Relaxed surfaces of Ba3MoO6 (P1)

Miller indices refer to the conventional cell with roughly a = 10.6 Å, b = 10.6 Å, c = 10.6 Å, alpha = 80.6°, beta = 71.4°, gamma = 60.5°. A slab's termination, or an adsorbate's site, needn't be the most stable one. Unless it was free, the lattice is the bulk crystal's, which may come from another functional.

A (11-1) slab (36 Ba, 12 Mo and 72 O atoms), relaxed in r2SCAN with the first 50 atoms held:
120
Lattice="10.5828 0 0 3.2958 15.8875 0 0 0 27.2085" pbc="T T F"
O 3.764 13.156 10.084
O 3.901 3.908 10.193
Ba 9.261 3.777 10.412
Ba 7.593 7.642 10.375
Ba 0.08 0.014 10.472
Ba 5.619 11.191 10.526
O 4.415 0.8 10.929
O 6.624 3.416 10.86
O 5.518 5.927 10.9
O 1.834 7.566 10.902
O 8.948 14.214 10.964
Mo 7.174 14.832 11.443
Mo 10.773 6.771 11.525
O 10.006 8.555 11.468
O 12.233 12.213 11.531
O 11.624 5.046 11.588
Ba 9.408 11.239 11.726
Ba 2.52 2.596 11.817
O 4.741 8.902 11.822
O 8.392 0.9 11.905
O 6.685 13.094 12.043
O 5.469 15.551 12.024
O 9.084 6.062 12.133
Ba 2.211 9.845 12.396
Ba 11.062 14.252 12.486
O 10.626 2.196 12.617
Ba 3.469 6.243 12.809
O 7.113 9.895 12.751
Ba 3.96 13.299 12.861
Ba 5.822 1.712 12.982
Ba 6.826 5.028 13.249
O 7.823 15.317 13.244
O 11.344 7.012 13.342
O 4.315 3.844 13.513
Mo 5.497 9.221 13.504
O 4.703 10.979 13.55
Mo 9.303 1.345 13.563
O 13.416 15.506 13.58
O 8.257 2.95 13.746
O 6.1 7.443 13.7
O 9.724 12.643 14.01
O 10.844 10.124 14.126
Ba 8.818 8.286 14.182
Ba 10.618 4.513 14.273
O 3.767 8.628 14.356
O 7.71 0.406 14.452
Ba 2.295 0.311 14.638
Ba 7.09 12.115 14.599
O 12.378 12.434 14.679
O 2.18 2.941 14.987
O 8.239 10.833 6.521
O 0.541 0.454 7.03
Ba 3.483 10.264 7.029
O 2.021 2.722 7.09
Ba 11.881 15.137 7.194
Ba 8.666 5.882 7.267
O 10.213 3.745 7.554
O 2.347 8.226 7.661
O 5.773 9.082 7.69
O 13.046 12.69 7.716
O 9.476 15.467 7.686
Mo 0.457 2.124 7.811
O 8.361 8.434 7.841
Mo 7.353 10.032 7.787
Ba 4.875 13.767 7.866
O 6.132 11.628 7.965
Ba 3.935 1.339 8.327
O 4.704 5.563 8.328
O 5.788 3.024 8.413
Ba 8.769 13.286 8.557
O 9.37 1.465 8.658
Ba 2.125 5.088 8.658
Ba 10.957 9.004 8.883
O 7.397 5.308 9.096
O 10.867 11.703 9.306
Ba 4.129 7.791 9.414
O 1.231 2.147 9.482
O 7.914 10.419 9.516
O 2.847 10.679 9.542
Mo 5.596 4.476 9.578
Mo 12.57 12.414 9.617
O 11.939 14.247 9.634
O 6.579 14.608 9.603
Ba 6.917 0.975 9.75
O 10.229 6.419 9.65
O 9.98 1.662 15.325
O 8.708 5.865 15.338
O 6.164 9.599 15.317
Mo 10.801 11.654 15.395
O 5.015 13.702 15.361
O 4.56 1.837 15.526
Mo 3.893 3.695 15.458
O 3.116 5.434 15.458
Ba 9.12 14.973 15.713
O 5.622 4.378 15.751
Ba 12.055 8.231 15.763
O 9.046 10.827 15.887
Ba 3.783 10.893 16.181
Ba 12.67 14.772 16.2
Ba 5.366 7.06 16.27
Ba 7.61 2.734 16.374
O 11.801 10.623 16.569
O 10.58 13.088 16.55
O 10.476 4.655 16.877
O 4.618 15.705 16.998
O 7.96 7.592 17.116
O 6.144 12.18 17.147
Ba 0.968 2.41 17.222
Mo 9.079 6.08 17.157
Mo 5.371 13.902 17.194
O 3.392 3.495 17.361
O 3.332 7.842 17.431
O 6.738 0.732 17.499
O 6.956 14.714 17.645
Ba 7.756 10.094 17.652
O 10.481 7.077 17.774
Ba 2.217 5.823 18.045
O 3.957 13.388 18.115
Ba 4.582 1.252 18.169
O 8.117 5.026 18.178

A (11-1) slab with H added as an adsorbate (36 Ba, 1 H, 12 Mo and 72 O atoms, net moment 1 μB), relaxed in r2SCAN with the first 37 atoms held:
121
Lattice="10.5828 0 0 3.2958 15.8875 0 0 0 27.2085" pbc="T T F"
O 8.239 10.833 6.526
O 0.541 0.454 7.035
Ba 3.483 10.264 7.034
O 2.021 2.722 7.095
Ba 11.881 15.137 7.199
Ba 8.666 5.882 7.272
O 10.213 3.745 7.559
O 2.347 8.226 7.666
O 5.773 9.082 7.695
O 13.046 12.69 7.721
O 9.476 15.467 7.691
Mo 0.457 2.124 7.816
O 8.361 8.434 7.846
Mo 7.353 10.032 7.792
Ba 4.875 13.767 7.871
O 6.132 11.628 7.97
Ba 3.935 1.339 8.332
O 4.704 5.563 8.333
O 5.788 3.024 8.418
Ba 8.769 13.286 8.562
O 9.37 1.465 8.663
Ba 2.125 5.088 8.663
Ba 10.957 9.004 8.888
O 7.397 5.308 9.101
O 10.867 11.703 9.311
Ba 4.129 7.791 9.419
O 1.231 2.147 9.487
O 7.914 10.419 9.521
O 2.847 10.679 9.547
Mo 5.596 4.476 9.583
Mo 12.57 12.414 9.622
O 11.939 14.247 9.639
O 6.579 14.608 9.608
O 10.229 6.419 9.655
Ba 6.917 0.975 9.755
O 3.764 13.156 10.089
O 3.901 3.908 10.198
Ba 9.239 3.849 10.383
Ba 7.649 7.612 10.475
Ba 5.548 11.197 10.564
Ba 10.493 0.001 10.683
O 1.973 7.43 10.757
O 4.42 0.802 10.914
O 6.635 3.422 10.939
O 5.554 5.937 10.924
O 8.895 14.175 10.976
Mo 10.851 6.724 11.442
O 10.042 8.592 11.391
O 1.068 4.868 11.518
O 12.27 12.227 11.515
Mo 7.157 14.834 11.467
Ba 9.483 11.2 11.648
Ba 2.478 2.546 11.719
O 4.776 8.845 11.783
O 6.581 13.096 11.965
O 5.425 15.59 11.971
O 8.333 0.875 12.097
O 9.056 5.978 12.127
Ba 2.223 9.739 12.283
Ba 3.496 6.241 12.592
Ba 10.934 14.206 12.645
O 7.096 9.786 12.756
Ba 3.94 13.251 12.884
Ba 5.786 1.572 13.018
O 10.636 2.032 13.01
Ba 6.908 5.002 13.027
O 7.788 15.24 13.231
O 11.373 7.016 13.254
O 4.346 3.774 13.504
Mo 5.451 9.091 13.541
O 4.712 10.918 13.559
O 6.048 7.323 13.689
Mo 9.137 1.268 13.827
O 10.898 10.191 13.842
O 13.303 15.387 13.764
Ba 8.956 8.394 13.944
O 8.155 2.877 13.983
O 9.648 12.546 13.992
Ba 10.656 4.585 14.138
O 3.719 8.555 14.298
Ba 7.169 11.922 14.432
O 7.541 0.265 14.628
Ba 1.971 0.457 14.554
O 12.464 12.382 14.682
O 3.047 5.411 15.063
Mo 3.701 3.671 15.235
O 5.503 13.841 15.233
O 4.331 1.847 15.319
Mo 10.833 11.52 15.287
O 1.993 3.015 15.415
O 8.768 6.077 15.356
O 6.137 9.411 15.351
O 9.74 1.473 15.631
Ba 12.007 7.917 15.715
O 9.134 10.54 15.768
Ba 8.862 14.779 15.859
Ba 3.753 10.819 16.121
Ba 5.118 6.897 16.272
Ba 12.602 14.594 16.251
O 11.788 10.423 16.408
Ba 7.067 2.471 16.509
O 10.548 12.943 16.458
O 4.861 4.148 16.553
O 10.889 5.291 16.768
O 6.133 11.997 16.981
Mo 5.467 13.775 17.088
O 4.937 15.664 17.057
Mo 9.025 6.059 17.162
Ba 10.93 2.877 17.476
O 7.491 7.002 17.521
O 3.131 7.625 17.528
Ba 7.729 9.795 17.489
O 6.039 0.639 17.604
O 3.856 13.226 17.666
O 8.654 4.449 17.906
O 10.035 7.385 17.936
O 6.927 14.292 18.028
H 3.38 3.873 18.224
Ba 3.788 0.964 18.277
O 2.577 3.571 18.675
Ba 1.732 6.232 18.773

A (11-1) slab with H added as an adsorbate (36 Ba, 1 H, 12 Mo and 72 O atoms, net moment 1 μB), relaxed in r2SCAN with the first 37 atoms held:
121
Lattice="10.5828 0 0 3.2958 15.8875 0 0 0 27.2085" pbc="T T F"
O 8.239 10.833 6.526
O 0.541 0.454 7.035
Ba 3.483 10.264 7.034
O 2.021 2.722 7.095
Ba 11.881 15.137 7.199
Ba 8.666 5.882 7.272
O 10.213 3.745 7.559
O 2.347 8.226 7.666
O 5.773 9.082 7.695
O 13.046 12.69 7.721
O 9.476 15.467 7.691
Mo 0.457 2.124 7.816
O 8.361 8.434 7.846
Mo 7.353 10.032 7.792
Ba 4.875 13.767 7.871
O 6.132 11.628 7.97
Ba 3.935 1.339 8.332
O 4.704 5.563 8.333
O 5.788 3.024 8.418
Ba 8.769 13.286 8.562
O 9.37 1.465 8.663
Ba 2.125 5.088 8.663
Ba 10.957 9.004 8.888
O 7.397 5.308 9.101
O 10.867 11.703 9.311
Ba 4.129 7.791 9.419
O 1.231 2.147 9.487
O 7.914 10.419 9.521
O 2.847 10.679 9.547
Mo 5.596 4.476 9.583
Mo 12.57 12.414 9.622
O 11.939 14.247 9.639
O 6.579 14.608 9.608
O 10.229 6.419 9.655
Ba 6.917 0.975 9.755
O 3.764 13.156 10.089
O 3.901 3.908 10.198
Ba 9.197 3.821 10.391
Ba 10.523 0.031 10.64
Ba 7.586 7.606 10.564
Ba 5.616 11.229 10.581
O 1.945 7.395 10.829
O 4.445 0.829 10.93
O 6.627 3.43 10.947
O 5.518 5.933 10.937
O 8.915 14.237 10.946
O 10.099 8.495 11.419
Mo 7.184 14.883 11.437
O 1.023 4.921 11.482
Mo 10.843 6.704 11.474
O 12.275 12.207 11.505
O 4.908 8.861 11.729
Ba 9.504 11.113 11.695
Ba 2.497 2.615 11.796
O 5.45 15.619 11.909
O 8.31 0.877 11.998
O 6.629 13.147 11.966
O 9.127 5.992 12.103
Ba 2.344 9.796 12.259
Ba 10.963 14.212 12.544
O 7.293 9.868 12.697
O 10.597 2.034 12.795
Ba 3.534 6.254 12.774
Ba 3.947 13.28 12.79
Ba 5.776 1.648 13.079
Ba 6.828 4.959 13.152
O 11.401 6.944 13.294
O 7.771 15.277 13.263
O 4.735 11.006 13.424
Mo 5.554 9.158 13.483
O 4.178 3.79 13.566
O 13.354 15.402 13.613
Mo 9.17 1.239 13.691
O 6.27 7.342 13.685
O 8.229 2.866 13.925
O 11.018 10.123 13.907
O 9.725 12.546 13.952
Ba 8.846 8.372 14.145
Ba 10.64 4.461 14.164
O 3.787 8.55 14.289
Ba 2.138 0.384 14.409
Ba 7.186 12.038 14.355
O 7.618 0.24 14.495
O 12.501 12.44 14.582
O 2.056 2.947 14.965
O 8.708 5.853 15.3
O 6.195 9.556 15.285
Mo 10.902 11.582 15.259
O 5.186 13.785 15.291
O 9.837 1.409 15.5
O 4.459 1.836 15.52
Mo 3.806 3.634 15.463
O 3.079 5.468 15.545
Ba 12.102 8.202 15.554
O 5.531 4.339 15.776
O 9.222 10.644 15.763
Ba 9.047 14.864 15.834
Ba 3.895 10.98 15.937
Ba 12.73 14.615 16.143
Ba 5.466 6.979 16.165
O 11.928 10.562 16.422
O 10.662 13.005 16.436
Ba 7.459 2.682 16.512
O 10.51 4.636 16.844
O 6.178 12.108 16.98
O 5.141 15.798 16.981
Mo 9.083 6.066 17.079
Mo 5.537 13.886 17.138
Ba 0.842 2.302 17.206
O 7.918 7.54 17.153
O 3.242 3.425 17.369
O 6.472 0.697 17.537
Ba 7.783 10.105 17.529
O 10.513 7.112 17.587
O 3.434 8 17.579
Ba 2.085 5.658 17.893
O 7.106 14.397 17.902
O 4.027 13.484 17.967
O 8.165 4.977 18.118
Ba 4.256 1.087 18.171
H 3.168 8.59 18.289
